Relaxed structures from a DFT study of the reaction O-H* + TiF4 → O-TiF3* + HF (first ligand exchange) on α-cristobalite SiO2(101) with 4.9 single silanols per nm²

They can include metastable forms, forms that only their symmetry keeps from distorting, and reference structures, such as a clean host or a free molecule. Many lattices were held, and may come from another functional. Learned potentials proposed many of the starting structures, and made any amorphous part.

A slab (4 F, 16 H, 64 O, 32 Si and 1 Ti atoms), relaxed in r2SCAN+rVV10 with the first 40 atoms held:
117
Lattice="12.8567 0 0 -2.0524 12.6918 0 0 0 25" pbc="T T F"
H 7.08 2.814 6
H 3.353 5.987 6
H -0.375 9.16 6
H 8.755 12.333 6
H 1.73 0.184 6.474
H 10.859 3.357 6.474
H 7.132 6.53 6.474
H 3.405 9.703 6.474
O 5.86 1.102 7.332
O 2.133 4.275 7.332
O 11.262 7.448 7.332
O 7.535 10.621 7.332
Si 6.589 2.542 7.355
Si 2.862 5.715 7.355
Si -0.866 8.888 7.355
Si 8.264 12.061 7.355
Si 2.254 0.294 7.843
O 9.266 0.518 7.774
Si 11.383 3.467 7.843
O 5.539 3.691 7.774
Si 7.656 6.64 7.843
O 1.812 6.864 7.774
Si 3.929 9.813 7.843
O 10.942 10.037 7.774
O 0 2.816 7.898
O 9.129 5.989 7.898
O 5.402 9.162 7.898
O 1.675 12.335 7.898
Si 5.232 0.017 8.345
O 2.383 1.84 8.29
Si 1.505 3.19 8.345
O 11.512 5.013 8.29
Si 10.634 6.363 8.345
O 7.785 8.186 8.29
Si 6.907 9.536 8.345
O 4.058 11.358 8.29
O 7.806 2.577 8.414
O 4.078 5.75 8.414
O 0.351 8.923 8.414
O 9.48 12.096 8.414
Si 9.102 1.72 8.85
Si 5.381 4.893 8.848
O 10.409 2.67 8.865
O 6.68 5.851 8.865
Si 1.649 8.065 8.853
O 2.952 9.021 8.867
Si 10.784 11.234 8.856
O -0.776 12.199 8.865
O 5.223 0.674 9.818
O 1.555 3.82 9.832
O 10.663 7.014 9.82
O 6.909 10.178 9.827
O 8.864 1.155 10.342
O 5.206 4.302 10.34
O 10.651 10.619 10.347
O 1.438 7.493 10.35
O 0.002 2.243 11.236
O 9.19 5.386 11.242
Si 4.59 0.446 11.275
Si 0.862 3.609 11.271
Si 9.99 6.794 11.266
O 5.443 8.575 11.299
Si 6.257 9.973 11.288
O 1.751 11.718 11.287
O 3.549 1.628 11.642
O -0.112 4.856 11.578
O 8.994 8.018 11.596
O 5.261 11.201 11.621
Si 9.381 1.385 11.86
Si 5.692 4.569 11.863
Si 1.935 7.693 11.879
Si 11.075 10.905 11.889
O 10.837 0.727 12.035
O 7.149 3.94 12.144
O 3.399 7.06 12.088
O -1.684 12.489 12.139
O 9.54 2.953 12.212
O 5.812 6.138 12.19
O 2.062 9.267 12.24
Si 12.366 1.145 12.325
O -0.307 10.333 12.254
O 5.771 0.502 12.366
O 2.005 3.577 12.427
Si 8.7 4.324 12.372
O 11.152 6.802 12.394
Si 4.931 7.481 12.386
O 7.433 9.988 12.394
Si 1.255 10.646 12.39
Si 3.378 2.788 12.748
Si -0.382 5.942 12.749
O 4.61 3.826 12.814
Si 8.755 9.13 12.755
O 10.016 10.144 12.838
Si 5.034 12.329 12.758
O 8.343 0.647 12.855
O 0.883 6.947 12.857
O -0.279 1.788 13.802
O 8.937 4.98 13.842
O 5.037 8.051 13.892
O 1.681 11.274 13.88
H 2.637 11.138 14.048
O -0.736 5.185 14.145
O 4.725 11.552 14.149
O 3.284 2.046 14.217
H 9.845 4.939 14.178
H 5.9 8.319 14.231
O 8.43 8.414 14.174
H -0.341 4.319 14.306
H 8.781 7.532 14.336
H 0.284 1.248 14.379
F -0.492 12.603 14.642
H 4.414 12.101 14.885
H 3.458 2.614 14.978
F 4.922 0.228 15.516
Ti 1.07 12.667 15.543
F 0.938 11.291 16.604
F 2.724 1.267 16.68

A slab (4 F, 16 H, 64 O, 32 Si and 1 Ti atoms), relaxed in r2SCAN+rVV10 with the first 40 atoms held:
117
Lattice="12.8567 0 0 -2.0524 12.6918 0 0 0 25" pbc="T T F"
H 7.08 2.814 6
H 3.353 5.987 6
H -0.375 9.16 6
H 8.755 12.333 6
H 1.73 0.184 6.474
H 10.859 3.357 6.474
H 7.132 6.53 6.474
H 3.405 9.703 6.474
O 5.86 1.102 7.332
O 2.133 4.275 7.332
O 11.262 7.448 7.332
O 7.535 10.621 7.332
Si 6.589 2.542 7.355
Si 2.862 5.715 7.355
Si -0.866 8.888 7.355
Si 8.264 12.061 7.355
Si 2.254 0.294 7.843
O 9.266 0.518 7.774
Si 11.383 3.467 7.843
O 5.539 3.691 7.774
Si 7.656 6.64 7.843
O 1.812 6.864 7.774
Si 3.929 9.813 7.843
O 10.942 10.037 7.774
O 0 2.816 7.898
O 9.129 5.989 7.898
O 5.402 9.162 7.898
O 1.675 12.335 7.898
Si 5.232 0.017 8.345
O 2.383 1.84 8.29
Si 1.505 3.19 8.345
O 11.512 5.013 8.29
Si 10.634 6.363 8.345
O 7.785 8.186 8.29
Si 6.907 9.536 8.345
O 4.058 11.358 8.29
O 7.806 2.577 8.414
O 4.078 5.75 8.414
O 0.351 8.923 8.414
O 9.48 12.096 8.414
Si 9.103 1.719 8.849
O 10.409 2.671 8.868
Si 5.38 4.895 8.854
O 6.683 5.849 8.866
Si 1.65 8.069 8.863
O 2.958 9.017 8.865
Si 10.776 11.236 8.852
O -0.774 12.19 8.867
O 5.27 0.643 9.83
O 1.546 3.795 9.843
O 10.658 6.999 9.827
O 6.949 10.183 9.818
O 8.866 1.142 10.339
O 10.535 10.653 10.337
O 5.197 4.344 10.364
O 1.456 7.547 10.384
O 9.247 5.294 11.236
O 5.512 8.461 11.189
Si 6.281 9.885 11.245
O 1.763 11.637 11.212
Si 4.592 0.36 11.262
O 0.05 2.155 11.259
Si 0.884 3.541 11.292
Si 10.006 6.727 11.272
O 3.575 1.569 11.592
O -0.1 4.777 11.622
O 8.967 7.913 11.624
O 5.227 11.064 11.587
Si 9.388 1.317 11.861
Si 5.677 4.538 11.901
Si 1.918 7.744 11.93
Si 11.041 10.84 11.864
O 10.851 0.673 12.021
O -0.343 10.208 12.024
O 7.152 3.936 12.139
O 3.402 7.142 12.143
O 9.506 2.87 12.28
O 5.757 6.093 12.333
O -1.686 12.401 12.254
O 5.76 0.375 12.39
Si 12.379 1.081 12.36
O 2.039 3.507 12.433
Si 8.709 4.272 12.384
O 11.171 6.752 12.393
Si 4.953 7.491 12.371
O 2.016 9.293 12.386
O 7.425 9.921 12.383
Si 1.162 10.672 12.385
Si 3.396 2.683 12.744
Si 5.037 12.215 12.696
O 8.353 0.509 12.818
O 4.631 3.721 12.829
Si -0.364 5.895 12.765
Si 8.741 9.053 12.757
O 10.013 10.046 12.832
O 0.893 6.907 12.863
O 12.548 1.767 13.819
O 8.944 4.957 13.842
O 5.184 8.274 13.792
O 1.278 11.476 13.77
O 3.282 1.837 14.141
H 4.852 10.48 14.148
O 4.774 11.45 14.147
H 9.85 4.916 14.183
O -0.726 5.161 14.173
H 6.08 8.21 14.157
O 8.359 8.36 14.178
H -0.35 4.286 14.333
H 8.769 7.515 14.396
H 0.157 1.214 14.471
H 3.741 11.956 14.949
H 3.395 2.277 14.995
F -0.812 12.646 15.129
Ti 0.945 12.358 15.369
F 3.056 12.424 15.528
F 3.223 1.05 16.514
F 0.865 11.009 16.47

A slab (4 F, 16 H, 64 O, 32 Si and 1 Ti atoms), relaxed in r2SCAN+rVV10 with the first 40 atoms held:
117
Lattice="12.8567 0 0 -2.0524 12.6918 0 0 0 25" pbc="T T F"
H 7.08 2.814 6
H 3.353 5.987 6
H -0.375 9.16 6
H 8.755 12.333 6
H 1.73 0.184 6.474
H 10.859 3.357 6.474
H 7.132 6.53 6.474
H 3.405 9.703 6.474
O 5.86 1.102 7.332
O 2.133 4.275 7.332
O 11.262 7.448 7.332
O 7.535 10.621 7.332
Si 6.589 2.542 7.355
Si 2.862 5.715 7.355
Si -0.866 8.888 7.355
Si 8.264 12.061 7.355
Si 2.254 0.295 7.843
O 9.267 0.518 7.774
Si 11.383 3.467 7.843
O 5.539 3.691 7.774
Si 7.656 6.64 7.843
O 1.812 6.864 7.774
Si 3.929 9.813 7.843
O 10.941 10.037 7.774
O 0 2.816 7.898
O 9.129 5.989 7.898
O 5.402 9.162 7.898
O 1.675 12.335 7.898
Si 5.232 0.017 8.345
O 2.383 1.84 8.29
Si 1.505 3.19 8.345
O 11.512 5.013 8.29
Si 10.634 6.363 8.345
O 7.785 8.186 8.29
Si 6.907 9.536 8.345
O 4.058 11.358 8.29
O 7.806 2.577 8.414
O 4.078 5.75 8.414
O 0.351 8.923 8.414
O 9.481 12.096 8.414
Si 9.108 1.721 8.849
Si 10.78 11.24 8.848
O 10.409 2.677 8.866
Si 5.377 4.89 8.853
O 6.68 5.847 8.865
Si 1.649 8.063 8.851
O 2.95 9.023 8.868
O -0.77 12.191 8.867
O 5.262 0.65 9.83
O 1.545 3.835 9.821
O 10.639 7.009 9.824
O 6.91 10.164 9.835
O 8.939 1.131 10.345
O 5.18 4.291 10.339
O 1.441 7.48 10.342
O 10.576 10.677 10.347
O 0.132 2.136 11.222
Si 4.61 0.404 11.276
Si 0.89 3.569 11.267
O 9.227 5.351 11.276
Si 10.005 6.771 11.29
O 5.495 8.5 11.294
Si 6.29 9.908 11.302
O 1.779 11.67 11.262
O 3.588 1.593 11.637
O -0.142 4.756 11.615
O 8.997 7.978 11.654
O 5.271 11.118 11.67
Si 9.463 1.361 11.861
Si 5.705 4.49 11.86
Si 1.961 7.639 11.867
Si 11.092 10.862 11.868
O 7.172 3.847 12.048
O 3.432 7.014 12.041
O -0.294 10.209 12.043
O 10.926 0.723 12.099
O 9.581 2.923 12.224
O 5.835 6.054 12.224
O 2.093 9.212 12.255
Si 1.246 10.566 12.316
O -1.588 12.421 12.274
O 5.776 0.405 12.399
Si 12.47 1.105 12.366
O 2.051 3.581 12.393
Si 8.697 4.273 12.372
O 11.201 6.781 12.377
Si 4.968 7.405 12.38
O 7.465 9.949 12.407
Si 5.081 12.306 12.744
O 8.413 0.584 12.826
Si 3.379 2.742 12.774
O 4.667 3.713 12.832
Si -0.365 5.89 12.758
O 0.927 6.866 12.836
Si 8.795 9.107 12.808
O 10.064 10.11 12.847
O -0.19 1.796 13.827
O 1.477 11.214 13.834
O 8.79 4.881 13.866
O 5.212 7.952 13.878
H 1 12.044 13.982
H 0.703 1.775 14.199
O 3.024 2.048 14.197
H 9.662 5.085 14.226
O -0.715 5.188 14.179
H -0.39 4.294 14.333
H 4.534 8.511 14.295
O 8.648 8.483 14.286
O 4.807 11.691 14.253
H 7.845 7.987 14.483
H 3.721 1.595 14.704
H 5.58 11.473 14.788
F 3.283 9.549 14.869
F 4.699 0.275 15.331
Ti 2.971 11.187 15.583
F 1.609 10.829 16.614
F 4.253 11.23 16.783

A slab (4 F, 16 H, 64 O, 32 Si and 1 Ti atoms), relaxed in r2SCAN+rVV10 with the first 40 atoms held:
117
Lattice="12.8567 0 0 -2.0524 12.6918 0 0 0 25" pbc="T T F"
H 7.08 2.814 6
H 3.353 5.987 6
H -0.375 9.16 6
H 8.755 12.333 6
H 1.73 0.184 6.474
H 10.859 3.357 6.474
H 7.132 6.53 6.474
H 3.405 9.703 6.474
O 5.86 1.102 7.332
O 2.133 4.275 7.332
O 11.262 7.448 7.332
O 7.535 10.621 7.332
Si 6.589 2.542 7.355
Si 2.862 5.715 7.355
Si -0.866 8.888 7.355
Si 8.264 12.061 7.355
Si 2.254 0.295 7.843
O 9.267 0.518 7.774
Si 11.383 3.467 7.843
O 5.539 3.691 7.774
Si 7.656 6.64 7.843
O 1.812 6.864 7.774
Si 3.929 9.813 7.843
O 10.941 10.037 7.774
O 0 2.816 7.898
O 9.129 5.989 7.898
O 5.402 9.162 7.898
O 1.675 12.335 7.898
Si 5.232 0.017 8.345
O 2.383 1.84 8.29
Si 1.505 3.19 8.345
O 11.512 5.013 8.29
Si 10.634 6.363 8.345
O 7.785 8.186 8.29
Si 6.907 9.536 8.345
O 4.058 11.358 8.29
O 7.806 2.577 8.414
O 4.078 5.75 8.414
O 0.351 8.923 8.414
O 9.481 12.096 8.414
Si 1.648 8.062 8.848
Si 10.78 11.24 8.846
Si 9.11 1.721 8.85
O 10.409 2.678 8.865
Si 5.378 4.892 8.854
O 6.68 5.848 8.864
O 2.95 9.022 8.868
O -0.77 12.19 8.868
O 5.235 0.634 9.839
O 1.545 3.852 9.812
O 10.642 7.017 9.821
O 6.93 10.159 9.836
O 8.951 1.135 10.35
O 5.187 4.305 10.346
O 1.427 7.467 10.332
O 10.577 10.663 10.339
O 0.157 2.147 11.217
Si 4.621 0.425 11.313
Si 0.896 3.588 11.259
O 9.219 5.361 11.26
Si 10.002 6.778 11.282
O 5.477 8.516 11.286
Si 6.295 9.909 11.297
O 1.819 11.68 11.371
O -0.154 4.763 11.603
O 8.994 7.986 11.647
O 5.296 11.141 11.644
O 3.606 1.62 11.669
Si 9.483 1.376 11.864
Si 5.704 4.516 11.87
Si 1.951 7.63 11.853
Si 11.089 10.864 11.857
O 3.423 7.002 12.02
O 10.949 0.753 12.109
O 7.171 3.875 12.068
O -0.305 10.193 12.052
O 9.581 2.94 12.222
O 5.838 6.084 12.232
O 2.088 9.201 12.236
O -1.581 12.422 12.242
O 5.827 0.456 12.394
Si 12.5 1.116 12.363
O 2.06 3.631 12.376
Si 8.701 4.291 12.369
O 11.191 6.786 12.376
Si 4.947 7.422 12.371
O 7.45 9.933 12.426
Si 1.231 10.552 12.357
Si 5.11 12.323 12.725
O 8.446 0.588 12.833
Si 3.373 2.781 12.79
O 4.664 3.752 12.844
Si -0.375 5.891 12.75
O 0.919 6.865 12.832
Si 8.798 9.107 12.808
O 10.052 10.13 12.843
O -0.126 1.79 13.825
O 8.826 4.918 13.856
O 5.154 7.998 13.865
O 1.388 11.145 13.897
H 0.785 1.787 14.16
O 2.986 2.137 14.223
H 9.713 5.061 14.212
O -0.733 5.19 14.17
O 4.83 11.638 14.212
H 4.447 8.502 14.302
O 8.691 8.479 14.288
H -0.359 4.322 14.357
H 7.983 7.852 14.468
H 0.645 10.976 14.49
H 5.513 11.018 14.505
H 3.636 1.555 14.655
F 3.352 9.636 15.031
F 4.859 0.395 15.146
Ti 3.042 11.345 15.578
F 1.565 11.093 16.509
F 4.211 11.443 16.871

A slab (4 F, 16 H, 64 O, 32 Si and 1 Ti atoms), relaxed in r2SCAN+rVV10 with the first 40 atoms held:
117
Lattice="12.8567 0 0 -2.0524 12.6918 0 0 0 25" pbc="T T F"
H 7.08 2.814 6
H 3.353 5.987 6
H -0.375 9.16 6
H 8.755 12.333 6
H 1.73 0.184 6.474
H 10.859 3.357 6.474
H 7.132 6.53 6.474
H 3.405 9.703 6.474
O 5.86 1.102 7.332
O 2.133 4.275 7.332
O 11.262 7.448 7.332
O 7.535 10.621 7.332
Si 6.589 2.542 7.355
Si 2.862 5.715 7.355
Si -0.866 8.888 7.355
Si 8.264 12.061 7.355
Si 2.254 0.295 7.843
O 9.267 0.518 7.774
Si 11.383 3.467 7.843
O 5.539 3.691 7.774
Si 7.656 6.64 7.843
O 1.812 6.864 7.774
Si 3.929 9.813 7.843
O 10.941 10.037 7.774
O 0 2.816 7.898
O 9.129 5.989 7.898
O 5.402 9.162 7.898
O 1.675 12.335 7.898
Si 5.232 0.017 8.345
O 2.383 1.84 8.29
Si 1.505 3.19 8.345
O 11.512 5.013 8.29
Si 10.634 6.363 8.345
O 7.785 8.186 8.29
Si 6.907 9.536 8.345
O 4.058 11.358 8.29
O 7.806 2.577 8.414
O 4.078 5.75 8.414
O 0.351 8.923 8.414
O 9.481 12.096 8.414
Si 10.777 11.24 8.849
Si 9.105 1.717 8.857
O 10.408 2.673 8.867
Si 5.379 4.893 8.855
O 6.682 5.848 8.865
Si 1.652 8.066 8.857
O 2.953 9.024 8.865
O -0.772 12.189 8.868
O 5.246 0.654 9.825
O 1.522 3.815 9.833
O 10.655 7.002 9.824
O 6.94 10.193 9.815
O 10.544 10.674 10.344
O 8.908 1.143 10.358
O 5.19 4.33 10.357
O 1.472 7.513 10.366
O 9.229 5.307 11.238
O 5.484 8.495 11.183
Si 6.262 9.914 11.245
Si 4.577 0.426 11.268
O 0.068 2.143 11.252
Si 0.851 3.565 11.276
Si 9.99 6.739 11.266
O 1.71 11.711 11.258
O 3.579 1.643 11.605
O -0.16 4.78 11.61
O 8.955 7.934 11.601
O 5.226 11.106 11.588
Si 9.382 1.329 11.9
Si 5.667 4.541 11.894
Si 1.94 7.714 11.908
Si 11.03 10.851 11.875
O 10.857 0.717 12.131
O 7.138 3.927 12.132
O -0.351 10.221 12.056
O 3.42 7.129 12.152
O 9.492 2.889 12.298
O 5.785 6.105 12.279
O 2.036 9.286 12.297
Si 1.175 10.634 12.344
O -1.673 12.409 12.293
O 5.752 0.415 12.378
Si 12.4 1.104 12.39
O 2.001 3.576 12.413
Si 8.687 4.287 12.387
O 11.155 6.781 12.387
Si 4.973 7.496 12.366
O 7.416 9.937 12.377
Si 8.725 9.06 12.746
Si 5.004 12.232 12.729
O 8.336 0.517 12.841
Si 3.348 2.754 12.773
O 4.612 3.761 12.839
Si -0.385 5.913 12.752
O 0.891 6.905 12.834
O 9.999 10.056 12.831
O 8.912 4.992 13.838
O 5.243 8.251 13.784
O 1.362 11.323 13.837
O -0.25 1.786 13.853
H 0.847 12.132 13.973
H 4.915 10.475 14.119
O 4.67 11.419 14.13
H 0.639 1.747 14.231
O 3.027 2.025 14.183
H 9.808 4.927 14.201
O -0.751 5.211 14.173
H 6.132 8.159 14.159
O 8.361 8.347 14.162
H 8.739 7.478 14.341
H -0.313 4.383 14.398
H 3.761 1.579 14.654
F 4.911 0.446 15.135
F 3.023 9.671 15.12
Ti 2.911 11.37 15.643
F 1.434 11.369 16.592
F 4.111 11.422 16.911

A slab (4 F, 16 H, 64 O, 32 Si and 1 Ti atoms), relaxed in r2SCAN+rVV10 with the first 40 atoms held:
117
Lattice="12.8567 0 0 -2.0524 12.6918 0 0 0 25" pbc="T T F"
H 7.08 2.814 6
H 3.353 5.987 6
H -0.375 9.16 6
H 8.755 12.333 6
H 1.73 0.184 6.474
H 10.859 3.357 6.474
H 7.132 6.53 6.474
H 3.405 9.703 6.474
O 5.86 1.102 7.332
O 2.133 4.275 7.332
O 11.262 7.448 7.332
O 7.535 10.621 7.332
Si 6.589 2.542 7.355
Si 2.862 5.715 7.355
Si -0.866 8.888 7.355
Si 8.264 12.061 7.355
Si 2.254 0.294 7.843
O 9.266 0.518 7.774
Si 11.383 3.467 7.843
O 5.539 3.691 7.774
Si 7.656 6.64 7.843
O 1.812 6.864 7.774
Si 3.929 9.813 7.843
O 10.942 10.037 7.774
O 0 2.816 7.898
O 9.129 5.989 7.898
O 5.402 9.162 7.898
O 1.675 12.335 7.898
Si 5.232 0.017 8.345
O 2.383 1.84 8.29
Si 1.505 3.19 8.345
O 11.512 5.013 8.29
Si 10.634 6.363 8.345
O 7.785 8.186 8.29
Si 6.907 9.536 8.345
O 4.058 11.358 8.29
O 7.806 2.577 8.414
O 4.078 5.75 8.414
O 0.351 8.923 8.414
O 9.48 12.096 8.414
Si 10.777 11.238 8.848
Si 9.107 1.718 8.859
O 10.409 2.674 8.867
Si 5.379 4.894 8.856
O 6.682 5.849 8.865
Si 1.652 8.065 8.854
O 2.952 9.025 8.866
O -0.772 12.189 8.869
O 5.215 0.652 9.827
O 1.52 3.834 9.823
O 10.66 7.008 9.821
O 6.943 10.198 9.813
O 10.553 10.651 10.337
O 8.93 1.149 10.367
O 5.196 4.336 10.361
O 1.47 7.492 10.354
O 9.227 5.321 11.232
O 5.47 8.517 11.177
Si 6.264 9.927 11.243
Si 4.586 0.46 11.297
O 0.103 2.16 11.262
Si 0.859 3.594 11.272
Si 9.99 6.75 11.261
O 1.747 11.733 11.354
O 3.595 1.677 11.647
O -0.171 4.795 11.603
O 8.956 7.947 11.591
O 5.24 11.128 11.59
Si 9.417 1.348 11.904
Si 5.677 4.561 11.895
Si 1.945 7.705 11.89
Si 11.036 10.846 11.866
O 7.145 3.941 12.139
O 3.424 7.116 12.139
O -0.351 10.204 12.077
O 10.893 0.753 12.152
O 9.503 2.91 12.297
O 5.807 6.13 12.263
O 2.045 9.278 12.257
O -1.661 12.404 12.251
O 5.807 0.478 12.355
Si 12.447 1.111 12.396
O 2.021 3.65 12.393
Si 8.693 4.303 12.386
O 11.151 6.792 12.388
Si 4.971 7.506 12.355
O 7.415 9.941 12.378
Si 1.175 10.623 12.375
Si -0.387 5.927 12.747
Si 8.726 9.065 12.743
Si 5.034 12.271 12.713
Si 3.346 2.811 12.792
O 0.894 6.913 12.829
O 9.999 10.063 12.831
O 8.383 0.525 12.851
O 4.621 3.805 12.853
O 8.922 5.014 13.834
O 5.224 8.263 13.776
O -0.159 1.753 13.866
O 1.324 11.275 13.882
H 4.887 10.509 14.105
O 4.674 11.462 14.12
H 0.756 1.754 14.186
O 2.978 2.147 14.218
H 9.817 4.946 14.198
O -0.753 5.242 14.176
H 6.108 8.17 14.161
O 8.368 8.348 14.157
H 8.732 7.47 14.325
H -0.234 4.489 14.478
H 0.622 11.081 14.516
H 3.655 1.581 14.636
F 4.971 0.553 15.028
F 3.143 9.784 15.268
Ti 3.009 11.526 15.638
F 1.459 11.508 16.497
F 4.145 11.699 16.951

A slab (16 H, 64 O and 32 Si atoms), relaxed in r2SCAN+rVV10 with the first 40 atoms held:
112
Lattice="12.8567 0 0 -2.0524 12.6918 0 0 0 25" pbc="T T F"
H 7.08 2.814 6
H 3.353 5.987 6
H -0.375 9.16 6
H 8.755 12.333 6
H 1.73 0.184 6.474
H 10.859 3.357 6.474
H 7.132 6.53 6.474
H 3.405 9.703 6.474
O 5.86 1.102 7.332
O 2.133 4.275 7.332
O 11.262 7.448 7.332
O 7.535 10.621 7.332
Si 6.589 2.542 7.355
Si 2.862 5.715 7.355
Si -0.866 8.888 7.355
Si 8.264 12.061 7.355
Si 2.254 0.294 7.843
O 9.266 0.518 7.774
Si 11.383 3.467 7.843
O 5.539 3.691 7.774
Si 7.656 6.64 7.843
O 1.812 6.864 7.774
Si 3.929 9.813 7.843
O 10.942 10.037 7.774
O 0 2.816 7.898
O 9.129 5.989 7.898
O 5.402 9.162 7.898
O 1.675 12.335 7.898
Si 5.232 0.017 8.345
O 2.383 1.84 8.29
Si 1.505 3.19 8.345
O 11.512 5.013 8.29
Si 10.634 6.363 8.345
O 7.785 8.186 8.29
Si 6.907 9.536 8.345
O 4.058 11.358 8.29
O 7.806 2.577 8.414
O 4.078 5.75 8.414
O 0.351 8.923 8.414
O 9.48 12.096 8.414
Si 9.106 1.72 8.854
O 10.409 2.675 8.867
Si 5.379 4.893 8.853
O 6.681 5.849 8.866
Si 1.651 8.065 8.854
O 2.954 9.021 8.866
Si 10.781 11.239 8.854
O -0.774 12.194 8.867
O 5.246 0.656 9.826
O 1.522 3.832 9.824
O 10.653 7.008 9.822
O 6.924 10.178 9.824
O 8.911 1.152 10.355
O 5.189 4.322 10.354
O 1.457 7.491 10.353
O 10.587 10.669 10.355
O 0.038 2.185 11.235
O 9.168 5.36 11.231
O 5.43 8.538 11.233
O 1.708 11.708 11.245
Si 4.559 0.427 11.264
Si 0.833 3.597 11.259
Si 9.962 6.774 11.256
Si 6.232 9.947 11.258
O 3.553 1.648 11.585
O -0.179 4.815 11.579
O 8.949 7.99 11.575
O 5.226 11.168 11.579
Si 9.366 1.374 11.895
Si 5.642 4.549 11.894
Si 1.909 7.713 11.894
Si 11.039 10.888 11.897
O 10.836 0.767 12.161
O 7.111 3.946 12.169
O 3.38 7.11 12.166
O -0.349 10.283 12.168
O 9.483 2.942 12.264
O 5.756 6.118 12.257
O 2.023 9.282 12.256
O -1.704 12.456 12.268
O 5.714 0.445 12.399
Si 12.384 1.149 12.383
O 1.985 3.616 12.396
Si 8.661 4.326 12.382
O 11.115 6.793 12.392
Si 4.927 7.497 12.381
O 7.384 9.96 12.395
Si 1.2 10.664 12.388
Si 3.315 2.761 12.742
Si -0.418 5.927 12.736
Si 8.711 9.098 12.737
Si 4.99 12.277 12.741
O 8.305 0.591 12.835
O 4.578 3.768 12.832
O 0.848 6.929 12.833
O 9.975 10.104 12.834
O -0.231 1.845 13.838
O 8.912 5.024 13.836
O 5.174 8.188 13.837
O 1.447 11.341 13.849
O -0.775 5.19 14.145
O 8.365 8.355 14.145
H 0.675 1.794 14.177
O 2.968 2.035 14.157
H 9.826 4.985 14.157
H 6.085 8.143 14.165
H 2.357 11.297 14.177
O 4.648 11.539 14.152
H 3.387 1.189 14.348
H -0.402 4.313 14.297
H 8.73 7.473 14.285
H 5.028 10.666 14.307

A slab (3 F, 15 H, 64 O, 32 Si and 1 Ti atoms), relaxed in r2SCAN+rVV10 with the first 40 atoms held:
115
Lattice="12.8567 0 0 -2.0524 12.6918 0 0 0 25" pbc="T T F"
H 7.08 2.814 6
H 3.353 5.987 6
H -0.375 9.16 6
H 8.755 12.333 6
H 1.73 0.184 6.474
H 10.859 3.357 6.474
H 7.132 6.53 6.474
H 3.405 9.703 6.474
O 5.86 1.102 7.332
O 2.133 4.275 7.332
O 11.262 7.448 7.332
O 7.535 10.621 7.332
Si 6.589 2.542 7.355
Si 2.862 5.715 7.355
Si -0.866 8.888 7.355
Si 8.264 12.061 7.355
Si 2.254 0.295 7.843
O 9.267 0.518 7.774
Si 11.383 3.467 7.843
O 5.539 3.691 7.774
Si 7.656 6.64 7.843
O 1.812 6.864 7.774
Si 3.929 9.813 7.843
O 10.941 10.037 7.774
O 0 2.816 7.898
O 9.129 5.989 7.898
O 5.402 9.162 7.898
O 1.675 12.335 7.898
Si 5.232 0.017 8.345
O 2.383 1.84 8.29
Si 1.505 3.19 8.345
O 11.512 5.013 8.29
Si 10.634 6.363 8.345
O 7.785 8.186 8.29
Si 6.907 9.536 8.345
O 4.058 11.358 8.29
O 7.806 2.577 8.414
O 4.078 5.75 8.414
O 0.351 8.923 8.414
O 9.481 12.096 8.414
Si 1.645 8.062 8.844
Si 9.106 1.719 8.857
O 10.409 2.673 8.866
Si 5.379 4.897 8.856
O 6.683 5.849 8.865
O 2.952 9.016 8.87
Si 10.783 11.238 8.853
O -0.772 12.195 8.865
O 5.23 0.655 9.828
O 1.542 3.826 9.825
O 10.655 7.009 9.821
O 6.949 10.162 9.832
O 1.395 7.447 10.314
O 8.914 1.153 10.363
O 5.188 4.366 10.371
O 10.608 10.663 10.351
O 0.082 2.147 11.216
O 9.226 5.323 11.231
O 5.479 8.503 11.237
Si 4.578 0.425 11.282
Si 0.862 3.566 11.26
Si 9.995 6.752 11.267
Si 6.299 9.901 11.281
O 1.749 11.693 11.286
O 3.58 1.634 11.648
O -0.167 4.767 11.584
O 8.97 7.948 11.615
O 5.278 11.117 11.604
Si 1.907 7.635 11.833
Si 9.401 1.356 11.899
Si 5.661 4.571 11.909
Si 11.079 10.87 11.889
O 3.382 6.999 11.996
O 10.875 0.75 12.132
O 7.133 3.958 12.135
O -0.307 10.243 12.138
O 2.06 9.204 12.184
O 9.49 2.916 12.3
Si 4.882 7.484 12.344
O -1.65 12.436 12.266
O 5.774 0.434 12.375
Si 12.426 1.121 12.37
O 2.004 3.583 12.405
Si 8.682 4.313 12.385
O 5.76 6.128 12.351
O 11.164 6.767 12.382
O 7.436 9.898 12.425
Si 1.249 10.585 12.359
Si -0.393 5.879 12.743
Si 5.033 12.261 12.714
O 8.362 0.542 12.849
Si 3.348 2.77 12.791
O 4.613 3.775 12.845
O 0.891 6.868 12.828
Si 8.784 9.06 12.789
O 10.017 10.106 12.825
O 4.973 8.332 13.734
O -0.208 1.828 13.822
O 8.885 5.027 13.835
O 1.602 11.158 13.839
O 4.647 11.482 14.128
H 0.672 1.732 14.214
O 3.033 2.116 14.237
H 9.787 5.034 14.187
O -0.742 5.147 14.152
O 8.654 8.365 14.238
H 5.01 10.585 14.221
H -0.408 4.251 14.285
H 8.501 7.413 14.271
H 4.531 8.032 14.534
H 3.749 1.674 14.719
F 5.087 0.513 15.325
Ti 2.647 11.444 15.262
F 3.506 9.96 15.783
F 1.49 11.478 16.578
